Relaxed crystal structures

NiCrO3 (R-3), relaxed in r2SCAN+U:
{"group": "R-3", "cell": {"a": 4.947, "c": 13.502}, "sites": [["Ni", "6c", 0, 0, 0.3509], ["Cr", "6c", 0, 0, 0.1513], ["O", "18f", 0.3114, 0.0129, 0.2468]]}

CuNiO2 (I41/amd), relaxed in r2SCAN+U:
{"group": "I4_1/amd", "origin": 1, "cell": {"a": 4.238, "c": 8.233}, "sites": [["Ni", "4a", 0, 0, 0], ["Cu", "4b", 0, 0, 0.5], ["O", "8e", 0, 0, 0.2504]]}

La2Ni2O5 (Cmmm), relaxed in r2SCAN+U:
{"group": "Cmmm", "cell": {"a": 7.261, "b": 8.082, "c": 3.823}, "sites": [["La", "4j", 0, 0.2304, 0.5], ["Ni", "4g", 0.2654, 0, 0], ["O", "2a", 0, 0, 0], ["O", "4e", 0.25, 0.25, 0], ["O", "4h", 0.3065, 0, 0.5]]}
